Relaxed surfaces of Nb6C5 (C2/m)

Miller indices refer to the conventional cell with roughly a = 5.4 Å, b = 9.4 Å, c = 5.4 Å, beta = 109.5°. A slab's termination, or an adsorbate's site, needn't be the most stable one. Unless it was free, the lattice is the bulk crystal's, which may come from another functional.

A (131) slab with C added as an adsorbate (C21Nb24), relaxed in RPBE with the first 22 atoms held:
45
Lattice="7.1066 0 0 2.8463 8.5575 0 0 0 21.7252" pbc="T T F"
C 7.076 0.033 6.138
C 4.269 5.675 6.135
C 2.858 1.433 6.152
C 8.49 4.251 6.195
C 7.081 7.134 6.196
Nb 3.437 3.62 6.345
Nb 4.93 7.834 6.335
Nb 4.879 0.572 6.397
Nb 0.827 2.028 6.368
Nb 6.414 5.15 6.377
Nb 2.19 6.443 6.379
Nb 8.486 4.263 8.419
Nb 7.07 0.026 8.497
C 4.982 0.703 8.488
Nb 2.865 1.511 8.534
C 0.718 2.132 8.474
C 3.542 3.575 8.463
C 6.386 4.997 8.465
Nb 4.233 5.628 8.526
C 9.232 6.415 8.48
Nb 5.711 2.863 8.594
Nb 7.158 7.092 8.566
Nb 4.955 0.71 10.691
Nb 0.714 2.079 10.684
C 5.675 2.861 10.736
Nb 3.573 3.559 10.719
Nb 6.351 5.02 10.678
C 4.274 5.703 10.748
Nb 2.168 6.464 10.694
C 2.835 1.426 10.753
C 7.116 7.124 10.768
Nb 4.995 7.842 10.779
C 2.851 8.556 10.757
Nb 2.852 1.469 12.846
Nb 5.722 2.873 12.831
Nb 4.234 5.682 12.842
Nb 7.131 7.092 12.848
Nb 7.094 0.013 12.857
Nb 1.426 4.275 12.859
C 4.97 0.716 13.032
C 0.716 2.148 13.035
C 3.557 3.569 13.039
C 6.417 4.991 13.04
C 2.144 6.407 13.034
C 4.982 7.848 12.959

A (131) slab with O added as an adsorbate (C20Nb24O), relaxed in RPBE with the first 22 atoms held:
45
Lattice="7.1066 0 0 2.8463 8.5575 0 0 0 21.7252" pbc="T T F"
C 7.076 0.033 6.138
C 4.269 5.675 6.135
C 2.858 1.433 6.152
C 8.49 4.251 6.195
C 7.081 7.134 6.196
Nb 3.437 3.62 6.345
Nb 4.93 7.834 6.335
Nb 4.879 0.572 6.397
Nb 0.827 2.028 6.368
Nb 6.414 5.15 6.377
Nb 2.19 6.443 6.379
Nb 8.486 4.263 8.419
Nb 7.07 0.026 8.497
C 4.982 0.703 8.488
Nb 2.865 1.511 8.534
C 0.718 2.132 8.474
C 3.542 3.575 8.463
C 6.386 4.997 8.465
Nb 4.233 5.628 8.526
C 9.232 6.415 8.48
Nb 5.711 2.863 8.594
Nb 7.158 7.092 8.566
Nb 4.959 0.702 10.657
Nb 0.702 2.067 10.686
C 5.672 2.861 10.736
Nb 3.57 3.547 10.72
Nb 6.347 5.024 10.67
C 4.271 5.702 10.743
Nb 2.163 6.471 10.693
C 2.841 1.426 10.751
C 7.113 7.125 10.763
Nb 5.004 7.855 10.796
C 2.855 8.546 10.752
Nb 2.747 1.54 12.844
Nb 5.789 2.97 12.823
Nb 4.206 5.671 12.838
Nb 7.094 6.976 12.842
Nb 1.454 4.284 12.854
Nb 2.94 8.509 12.853
O 4.961 0.726 12.986
C 6.414 4.989 13.03
C 4.996 7.861 13.026
C 0.71 2.135 13.067
C 3.575 3.551 13.077
C 9.245 6.433 13.076

A (131) slab with H added as an adsorbate (C20HNb24), relaxed in RPBE with the first 22 atoms held:
45
Lattice="7.1066 0 0 2.8463 8.5575 0 0 0 21.7252" pbc="T T F"
C 7.076 0.033 6.138
C 4.269 5.675 6.135
C 2.858 1.433 6.152
C 8.49 4.251 6.195
C 7.081 7.134 6.196
Nb 3.437 3.62 6.345
Nb 4.93 7.834 6.335
Nb 4.879 0.572 6.397
Nb 0.827 2.028 6.368
Nb 6.414 5.15 6.377
Nb 2.19 6.443 6.379
Nb 8.486 4.263 8.419
Nb 7.07 0.026 8.497
C 4.982 0.703 8.488
Nb 2.865 1.511 8.534
C 0.718 2.132 8.474
C 3.542 3.575 8.463
C 6.386 4.997 8.465
Nb 4.233 5.628 8.526
C 9.232 6.415 8.48
Nb 5.711 2.863 8.594
Nb 7.158 7.092 8.566
Nb 4.946 0.703 10.633
Nb 0.69 2.057 10.688
C 5.676 2.862 10.739
Nb 3.587 3.541 10.723
Nb 6.346 5.028 10.663
C 4.274 5.707 10.747
Nb 2.165 6.488 10.693
C 2.832 1.43 10.752
C 7.116 7.122 10.761
Nb 5.016 7.855 10.805
C 2.857 8.547 10.762
Nb 5.78 2.988 12.83
Nb 4.214 5.682 12.844
Nb 7.097 6.976 12.847
H 5.003 0.72 12.935
Nb 2.729 1.527 12.854
Nb 1.465 4.287 12.882
Nb 2.953 8.51 12.875
C 6.424 4.989 13.027
C 5.014 7.869 13.025
C 7.805 2.137 13.073
C 3.579 3.538 13.081
C 9.24 6.441 13.086

A (131) slab with OH added as an adsorbate (C20HNb24O), relaxed in RPBE with the first 22 atoms held:
46
Lattice="7.1066 0 0 2.8463 8.5575 0 0 0 21.7252" pbc="T T F"
C 7.076 0.033 6.138
C 4.269 5.675 6.135
C 2.858 1.433 6.152
C 8.49 4.251 6.195
C 7.081 7.134 6.196
Nb 3.437 3.62 6.345
Nb 4.93 7.834 6.335
Nb 4.879 0.572 6.397
Nb 0.827 2.028 6.368
Nb 6.414 5.15 6.377
Nb 2.19 6.443 6.379
Nb 8.486 4.263 8.419
Nb 7.07 0.026 8.497
C 4.982 0.703 8.488
Nb 2.865 1.511 8.534
C 0.718 2.132 8.474
C 3.542 3.575 8.463
C 6.386 4.997 8.465
Nb 4.233 5.628 8.526
C 9.232 6.415 8.48
Nb 5.711 2.863 8.594
Nb 7.158 7.092 8.566
Nb 4.967 0.694 10.641
C 2.835 1.428 10.75
Nb 0.683 2.021 10.696
C 5.681 2.859 10.733
Nb 3.587 3.532 10.727
Nb 6.338 5.034 10.659
C 4.273 5.707 10.738
Nb 2.19 6.523 10.706
C 7.121 7.123 10.759
Nb 5.006 7.865 10.815
C 2.852 8.55 10.781
Nb 2.73 1.526 12.85
Nb 5.788 3.004 12.817
Nb 4.218 5.679 12.845
Nb 7.096 6.952 12.84
Nb 1.491 4.276 12.879
C 6.441 4.979 13.018
C 5.025 7.859 13.044
C 0.725 2.158 13.053
C 3.598 3.524 13.077
C 2.136 6.399 13.053
Nb 2.961 8.5 13.117
O 6.734 0.086 15.04
H 6.944 0.9 15.524

A (131) slab with OH added as an adsorbate (C20HNb24O), relaxed in RPBE with the first 22 atoms held:
46
Lattice="7.1066 0 0 2.8463 8.5575 0 0 0 21.7252" pbc="T T F"
C 7.076 0.033 6.138
C 4.269 5.675 6.135
C 2.858 1.433 6.152
C 8.49 4.251 6.195
C 7.081 7.134 6.196
Nb 3.437 3.62 6.345
Nb 4.93 7.834 6.335
Nb 4.879 0.572 6.397
Nb 0.827 2.028 6.368
Nb 6.414 5.15 6.377
Nb 2.19 6.443 6.379
Nb 8.486 4.263 8.419
Nb 7.07 0.026 8.497
C 4.982 0.703 8.488
Nb 2.865 1.511 8.534
C 0.718 2.132 8.474
C 3.542 3.575 8.463
C 6.386 4.997 8.465
Nb 4.233 5.628 8.526
C 9.232 6.415 8.48
Nb 5.711 2.863 8.594
Nb 7.158 7.092 8.566
Nb 4.943 0.703 10.628
C 2.832 1.433 10.747
Nb 0.69 2.043 10.685
Nb 3.608 3.541 10.73
Nb 6.337 5.032 10.653
C 4.271 5.709 10.744
Nb 2.17 6.506 10.706
C 5.684 2.858 10.75
C 7.115 7.124 10.764
Nb 5.014 7.858 10.806
C 2.845 8.552 10.79
Nb 2.736 1.531 12.845
Nb 4.202 5.681 12.847
Nb 7.084 6.93 12.843
Nb 5.778 2.927 12.866
Nb 1.496 4.297 12.866
Nb 2.908 8.548 12.938
C 0.795 2.179 12.981
C 6.415 4.949 13.015
C 4.988 7.87 13.037
C 3.586 3.536 13.08
C 9.22 6.444 13.093
O 5.701 1.106 14.301
H 6.115 1.319 15.157

A (131) slab with S added as an adsorbate (C20Nb24S), relaxed in RPBE with the first 22 atoms held:
45
Lattice="7.1066 0 0 2.8463 8.5575 0 0 0 21.7252" pbc="T T F"
C 7.076 0.033 6.138
C 4.269 5.675 6.135
C 2.858 1.433 6.152
C 8.49 4.251 6.195
C 7.081 7.134 6.196
Nb 3.437 3.62 6.345
Nb 4.93 7.834 6.335
Nb 4.879 0.572 6.397
Nb 0.827 2.028 6.368
Nb 6.414 5.15 6.377
Nb 2.19 6.443 6.379
Nb 8.486 4.263 8.419
Nb 7.07 0.026 8.497
C 4.982 0.703 8.488
Nb 2.865 1.511 8.534
C 0.718 2.132 8.474
C 3.542 3.575 8.463
C 6.386 4.997 8.465
Nb 4.233 5.628 8.526
C 9.232 6.415 8.48
Nb 5.711 2.863 8.594
Nb 7.158 7.092 8.566
Nb 4.938 0.7 10.605
Nb 0.686 2.046 10.697
Nb 3.597 3.535 10.723
Nb 6.34 5.033 10.657
C 4.269 5.707 10.74
Nb 2.163 6.502 10.701
C 2.833 1.432 10.76
C 5.68 2.857 10.753
C 7.114 7.124 10.774
Nb 5.015 7.859 10.817
C 2.848 8.553 10.772
Nb 4.204 5.679 12.838
Nb 2.761 1.529 12.881
Nb 5.773 2.958 12.865
Nb 1.459 4.289 12.857
Nb 7.1 7.004 12.881
Nb 2.92 8.519 12.906
C 0.741 2.155 13.041
C 3.561 3.575 13.047
C 6.426 4.987 13.037
C 2.141 6.407 13.045
C 4.961 7.852 13.01
S 4.975 0.724 14.194
